Relaxed structures: Cc Cu2SiS3(010) on Pm-3m BaSnO3(110)

2 cells of Cu2SiS3(010) on 3 of BaSnO3(110), with [101] along [1-11]; the film is strained by −0.7% and −2.8% in the plane and +1.2% along its normal. The learned potential PET-MAD placed the film on the substrate, for up to three pairs of terminations. DFT then relaxed up to 6 Å on each side of the interface, with the rest of the substrate held and the rest of the film rigid, and the same atoms of each slab alone.

The interface (21 Ba, 32 Cu, 63 O, 48 S, 16 Si and 21 Sn atoms), relaxed in r2SCAN+rVV10:
201
Lattice="4.1233 5.8312 0 -8.2465 5.8312 0 0 0 56" pbc="T T F"
O -6.184 4.471 6.825
O -2.061 4.47 6.825
O 2.063 4.471 6.825
Ba -4.122 5.684 7.833
Ba 0.001 5.684 7.833
Ba -4.122 11.515 7.833
O 0.001 2.621 7.977
O -4.122 8.452 7.977
O 0.001 8.452 7.977
Sn -2.06 2.974 8.074
Sn 2.063 2.974 8.074
Sn -2.06 8.805 8.074
O -6.185 7.136 9.273
O -2.061 7.136 9.273
O 2.062 7.136 9.273
O -2.065 4.23 9.645
O 2.058 4.23 9.645
O -2.065 10.061 9.645
O -0.001 0.017 10.904
Sn -6.185 5.826 10.908
O -4.124 5.848 10.904
Sn -2.062 5.826 10.908
O -0.001 5.848 10.904
Sn 2.061 5.826 10.908
Ba -0.002 2.889 10.955
Ba -4.126 8.72 10.955
Ba -0.003 8.72 10.955
O -2.062 1.458 12.377
O -6.185 4.373 12.377
O -2.062 4.373 12.377
O 2.062 4.373 12.377
O -6.185 7.289 12.377
O -2.062 7.289 12.377
Ba 0 0 13.835
O -4.123 2.916 13.835
Sn -2.062 2.916 13.835
O 0 2.916 13.835
Sn 2.062 2.916 13.835
Ba -4.123 5.831 13.835
Ba 0 5.831 13.835
O -4.123 8.747 13.835
Sn -2.062 8.747 13.835
O -2.062 1.458 15.293
O -6.185 4.373 15.293
O -2.062 4.373 15.293
O 2.062 4.373 15.293
O -6.185 7.289 15.293
O -2.062 7.289 15.293
O 0 0 16.75
Ba -4.123 2.916 16.75
Ba 0 2.916 16.75
Sn -6.185 5.831 16.75
O -4.123 5.831 16.75
Sn -2.062 5.831 16.75
O 0 5.831 16.75
Sn 2.062 5.831 16.75
Ba -4.123 8.747 16.75
O -2.062 1.458 18.208
O -6.185 4.373 18.208
O -2.062 4.373 18.208
O 2.062 4.373 18.208
O -6.185 7.289 18.208
O -2.062 7.289 18.208
Ba 0 0 19.666
O -4.123 2.916 19.666
Sn -2.062 2.916 19.666
O 0 2.916 19.666
Sn 2.062 2.916 19.666
Ba -4.123 5.831 19.666
Ba 0 5.831 19.666
O -4.123 8.747 19.666
Sn -2.062 8.747 19.666
O -2.062 1.458 21.124
O -6.185 4.373 21.124
O -2.062 4.373 21.124
O 2.062 4.373 21.124
O -6.185 7.289 21.124
O -2.062 7.289 21.124
O 0.012 5.848 22.543
Ba 0.003 2.929 22.575
Sn -6.18 5.824 22.595
O -4.129 5.808 22.595
Sn -2.048 5.826 22.568
Sn 2.049 5.833 22.573
O 4.12 5.83 22.591
Ba -4.105 8.738 22.555
Ba -0.014 8.738 22.563
O -1.95 4.373 24.028
O -2.077 7.288 23.964
O 2.02 4.407 24.053
O 2.093 7.228 24.125
O -6.23 7.266 24.105
O -6.211 4.459 24.174
O -4.128 2.96 25.232
O -4.117 8.728 25.242
Ba -0.02 0.058 25.407
Sn -2.111 2.938 25.478
O 0.024 2.857 25.548
Sn 2.097 2.975 25.471
Ba -4.05 5.911 25.474
Sn -2.046 8.686 25.503
Ba -0.064 5.812 25.587
O -2.451 4.475 26.802
O -1.839 7.249 26.814
O 2.443 4.389 26.964
S -2.808 10.253 27.86
S -2.449 1.811 28.001
S -4.931 7.517 28.028
Si -4.91 9.636 28.215
Si -2.167 3.975 28.332
Cu -0.612 7.042 28.409
S -0.251 4.7 28.591
Cu -6.602 6.365 28.864
Cu -1.394 9.527 29.396
S -3.538 4.551 29.855
Cu -3.906 6.77 29.983
Cu 2.371 6.783 30.007
S 2.767 4.568 30.072
S -1.728 7.525 30.312
S 0.437 1.625 30.364
Cu 0.648 3.858 30.451
Cu -2.741 3.935 31.913
Si -6.722 6.87 32.05
Si -0.569 6.961 31.973
S -4.716 7.443 32
S 1.449 7.505 31.96
S -0.597 4.731 32.135
Cu -4.686 9.67 32.056
S -2.585 10.52 32.109
S 0.443 1.819 33.8
S -1.618 7.65 33.8
Si -5.683 4.023 33.911
Si 0.502 4.023 33.911
S -3.683 4.588 33.901
S 2.502 4.588 33.901
Cu -3.742 6.834 33.953
Cu 2.443 6.834 33.953
S -0.552 4.589 35.625
S -2.613 10.42 35.625
Cu -6.837 6.839 35.69
Cu -0.652 6.839 35.69
Cu -2.719 3.926 35.83
Cu -4.78 9.757 35.83
S -4.674 7.507 35.896
S 1.511 7.507 35.896
Si -1.557 1.108 37.608
S 0.443 1.671 37.62
Cu 0.38 3.917 37.568
Si -3.619 6.939 37.608
S -1.619 7.502 37.62
Cu -1.681 9.748 37.568
S -3.682 4.735 37.722
S 2.503 4.735 37.722
S -4.711 7.65 39.398
S 1.474 7.65 39.398
Si -2.591 4.023 39.509
S -0.591 4.588 39.5
Si -4.652 9.854 39.509
S -2.652 10.419 39.5
Cu -6.834 6.834 39.551
Cu -0.649 6.834 39.551
S -3.644 4.589 41.223
S 2.541 4.589 41.223
Cu -3.744 6.839 41.289
Cu 2.441 6.839 41.289
Cu 0.373 3.926 41.429
Cu -1.688 9.757 41.429
S 0.48 1.676 41.494
S -1.582 7.507 41.494
Cu -2.712 3.917 43.166
Si -6.711 6.939 43.207
Si -0.526 6.939 43.207
S -4.711 7.502 43.218
S 1.474 7.502 43.218
Cu -4.774 9.748 43.166
S -0.59 4.735 43.32
S -2.651 10.566 43.32
S 0.459 1.815 45.014
S -1.603 7.646 45.014
Si 0.486 4.025 45.117
S -3.687 4.58 45.098
S 2.498 4.58 45.098
Si -1.576 9.856 45.117
Cu -3.743 6.842 45.158
Cu 2.442 6.842 45.158
S -0.572 4.604 46.814
S -2.634 10.435 46.814
Cu -6.885 6.886 47.031
Cu -0.7 6.886 47.031
S -4.655 7.556 47.099
S 1.529 7.556 47.099
Cu -2.808 4.098 47.172
Cu -4.869 9.929 47.172
Cu 0.807 3.628 48.234
Cu -1.255 9.459 48.234
Si -3.294 6.505 48.284
Si 2.891 6.505 48.284
S 0.439 1.605 49.046
S -1.622 7.437 49.046
S -3.682 4.691 49.184
S 2.503 4.691 49.184

The strained slab of Cc Cu2SiS3(010) alone (32 Cu, 48 S and 16 Si atoms), relaxed in r2SCAN+rVV10:
96
Lattice="4.1233 5.8312 0 -8.2465 5.8312 0 0 0 34.56" pbc="T T F"
S -4.688 7.575 6.653
S 1.495 7.575 6.652
S -0.563 4.493 6.781
S -2.624 10.327 6.779
Si -2.241 3.565 7.565
Cu -6.399 6.522 7.576
Cu -0.216 6.521 7.576
Si -4.301 9.397 7.564
S -3.618 4.643 8.725
S 2.569 4.644 8.724
Cu -3.802 7.004 8.656
Cu 2.383 7.006 8.655
Cu 0.369 3.935 8.791
Cu -1.696 9.765 8.789
S 0.485 1.661 9.029
S -1.578 7.491 9.029
Cu -2.702 3.91 10.664
Si -6.705 6.921 10.736
Si -0.52 6.921 10.736
S -4.694 7.479 10.741
S 1.491 7.479 10.74
Cu -4.764 9.742 10.664
S -0.554 4.706 10.821
S -2.616 10.538 10.822
S 0.461 1.797 12.521
S -1.6 7.628 12.521
Si 0.519 4.001 12.632
S -3.666 4.566 12.622
S 2.519 4.566 12.622
Si -1.542 9.832 12.632
Cu -3.724 6.812 12.674
Cu 2.461 6.812 12.674
S -0.534 4.567 14.346
S -2.596 10.398 14.346
Cu -6.819 6.817 14.411
Cu -0.634 6.817 14.411
Cu -2.701 3.904 14.552
S -4.657 7.485 14.617
S 1.528 7.485 14.617
Cu -4.763 9.735 14.552
S 0.461 1.649 16.341
Cu 0.398 3.895 16.289
Si -3.601 6.917 16.33
Si 2.584 6.917 16.33
S -1.601 7.48 16.341
Cu -1.664 9.726 16.289
S -3.665 4.713 16.443
S 2.52 4.713 16.443
S -4.693 7.628 18.119
S 1.492 7.628 18.119
Si -2.573 4.001 18.23
S -0.573 4.566 18.221
Si -4.635 9.832 18.23
S -2.635 10.397 18.221
Cu -6.816 6.812 18.273
Cu -0.632 6.812 18.273
S -3.627 4.567 19.945
S 2.558 4.567 19.945
Cu -3.726 6.817 20.01
Cu 2.458 6.817 20.01
S 0.497 1.654 20.216
Cu 0.391 3.904 20.15
S -1.564 7.485 20.216
Cu -1.67 9.735 20.15
Cu -2.694 3.895 21.888
Si -6.694 6.917 21.928
Si -0.509 6.917 21.928
S -4.693 7.48 21.94
S 1.491 7.48 21.94
Cu -4.756 9.726 21.888
S -0.572 4.713 22.042
S -2.634 10.544 22.042
S 0.477 1.792 23.735
S -1.585 7.624 23.735
Si 0.504 4.003 23.838
S -3.669 4.558 23.819
S 2.516 4.558 23.819
Si -1.558 9.834 23.838
Cu -3.726 6.82 23.88
Cu 2.459 6.82 23.88
S -0.555 4.582 25.535
S -2.616 10.413 25.535
Cu -6.867 6.864 25.752
Cu -0.683 6.864 25.752
S -4.638 7.534 25.82
S 1.547 7.534 25.82
Cu -2.79 4.076 25.893
Cu -4.852 9.907 25.893
Cu 0.824 3.606 26.955
Si -3.277 6.483 27.005
Si 2.908 6.483 27.005
Cu -1.237 9.437 26.955
S 0.457 1.583 27.767
S -1.604 7.414 27.767
S -3.664 4.669 27.905
S 2.521 4.669 27.905
